Relaxed structures: PtSeTe on BiOBr

In the stack, the two sheets are strained by up to about 3% to share a cell.

The stack (Bi20Br20O20Pt12Se12Te12), relaxed in r2SCAN+rVV10:
96
Lattice="7.7312 0 0 3.8656 19.7044 0 0 0 26.13" pbc="T T F"
Br 3.866 1.972 7.004
Br 7.732 1.972 7.004
Br 3.865 5.911 7.003
Br 7.731 5.911 7.003
Br 3.865 9.852 7.003
Br 7.731 9.852 7.003
Br 3.866 13.793 7.003
Br 7.731 13.793 7.003
Br 3.865 17.733 7.003
Br 7.73 17.733 7.003
Bi 1.933 -0.001 8.593
Bi 5.798 -0.001 8.593
Bi 1.933 3.94 8.592
Bi 5.798 3.94 8.592
Bi 1.933 7.882 8.593
Bi 5.798 7.882 8.593
Bi 5.798 11.823 8.592
Bi 9.664 11.823 8.592
Bi 5.798 15.764 8.593
Bi 9.664 15.764 8.593
O 1.932 1.971 9.839
O 5.798 1.971 9.839
O 1.933 5.91 9.838
O 5.798 5.91 9.838
O 1.932 9.853 9.837
O 5.798 9.853 9.837
O 5.798 13.793 9.839
O 9.664 13.793 9.839
O 5.798 17.734 9.836
O 9.664 17.734 9.836
O 0 0.001 9.86
O 3.865 0.001 9.86
O 3.866 3.941 9.861
O 7.732 3.941 9.861
O 3.866 7.882 9.859
O 7.731 7.882 9.859
O 3.865 11.822 9.861
O 7.731 11.822 9.861
O 3.866 15.762 9.861
O 7.731 15.762 9.861
Bi 3.864 1.97 11.101
Bi 7.73 1.97 11.101
Bi 3.866 5.909 11.1
Bi 7.731 5.909 11.1
Bi 3.866 9.853 11.099
Bi 7.732 9.853 11.099
Bi 3.864 13.794 11.101
Bi 7.73 13.794 11.101
Bi 3.867 17.734 11.104
Bi 7.732 17.734 11.104
Br 1.937 3.937 12.704
Br 5.802 3.937 12.704
Br 1.928 7.881 12.678
Br 5.794 7.881 12.679
Br 5.801 11.827 12.704
Br 9.666 11.827 12.704
Br 5.797 15.771 12.699
Br 9.663 15.771 12.699
Br 5.796 19.697 12.697
Br 9.662 19.697 12.697
Te 2.245 1.258 16.4
Te 6.111 1.258 16.4
Te 4.173 4.537 16.398
Te 8.039 4.537 16.398
Te 2.247 7.818 16.415
Te 6.113 7.818 16.415
Te 4.173 11.098 16.397
Te 8.038 11.098 16.397
Te 6.111 14.382 16.4
Te 9.977 14.382 16.4
Te 4.175 17.67 16.389
Te 8.04 17.67 16.389
Pt 0.311 0.171 17.816
Pt 4.177 0.171 17.816
Pt 2.243 3.457 17.821
Pt 6.109 3.457 17.821
Pt 4.178 6.739 17.827
Pt 8.043 6.739 17.827
Pt 2.243 10.025 17.823
Pt 6.108 10.025 17.823
Pt 4.177 13.305 17.82
Pt 8.043 13.305 17.82
Pt 6.109 16.592 17.814
Pt 9.974 16.592 17.814
Se 4.174 2.371 19.131
Se 8.04 2.371 19.131
Se 2.244 5.656 19.135
Se 6.11 5.656 19.135
Se 4.174 8.941 19.134
Se 8.04 8.941 19.134
Se 6.109 12.225 19.133
Se 9.974 12.225 19.133
Se 4.175 15.509 19.129
Se 8.041 15.509 19.129
Se 6.108 18.793 19.129
Se 9.974 18.793 19.129
